Crystal record: Hf4Nb4InSn (Cmmm)

Hf4Nb4InSn was derived from Hf2Nb2In (I4/mmm; itself a constructed crystal) by replacing 50% of the In by Zn in an ordered pattern, then replacing Zn by Sn.

Our DFT code relaxed the cell in r2SCAN, with our DFT code's soft PAW datasets, plane waves to 500 eV, Gaussian smearing of 0.1 eV. A copy was also relaxed with the hybrid HSE06 (our DFT code) and PBEsol (our DFT code).

Computing times, on virtual CPUs of a shared AMD EPYC server
Method | k-points | One run
r2SCAN (our DFT code) | 7×7×7 | 2.6 min on 1 CPU
PBEsol (our DFT code) | 7×7×7 | 83 s on 1 CPU
mBEEF (VASP) | 7×7×7 | not given
r2SCAN+rVV10 (our DFT code) | 7×7×7 | 84 s on 1 CPU
HSE06 (our DFT code) | 7×7×7 | 64 s on 16 CPUs
HSE12s (our DFT code) | 7×7×7 | 1.9 min on 16 CPUs
One run is the wall time to compute the 10-atom cell from scratch, at fixed geometry with those k-points, plus any analysis of its bands, orbitals and charges, which differs between methods.

HSE06 tends to make a metal's bands too wide and its moments too large, so a GGA is often nearer to measurement. The density of states is a broadened average over interpolated bands, and can be 20% or more from the value at the Fermi level itself.

The crystal is orthorhombic (Cmmm). Its primitive cell in JSON:
{"lattice_angstrom": [[3.4761, 3.4761, 0.0], [3.4755, -3.4755, 0.0], [-1.7381, -1.7381, -8.3586]], "species": ["Nb", "Nb", "Nb", "Nb", "Sn", "In", "Hf", "Hf", "Hf", "Hf"], "fractional": [[0.7951, 0.0, 0.5902], [0.2952, 0.5, 0.5903], [0.7048, 0.5, 0.4097], [0.2049, 0.0, 0.4098], [0.0, 0.0, 0.0], [0.5, 0.5, 0.0], [0.6071, 0.0, 0.2141], [0.1073, 0.5, 0.2145], [0.8927, 0.5, 0.7855], [0.3929, 0.0, 0.7859]]}

Property | r2SCAN | HSE06 | PBEsol
Formation energy (eV/atom) | −0.176 | −0.175 | −0.172
Volume per atom (Å³) | 20.20 | 20.26 | 19.65
Bulk modulus (GPa) | n/a | n/a | 135
Density of states at E_F (states/eV per atom) | 0.80 | 0.65 | 0.84
Shear modulus (GPa) | n/a | n/a | 49

It has no band gap in r2SCAN, and the states at the Fermi level are mainly Hf d and Nb d. It has none in HSE06 or HSE12s either.

At 0 K, r2SCAN finds no imaginary vibration at the zone centre.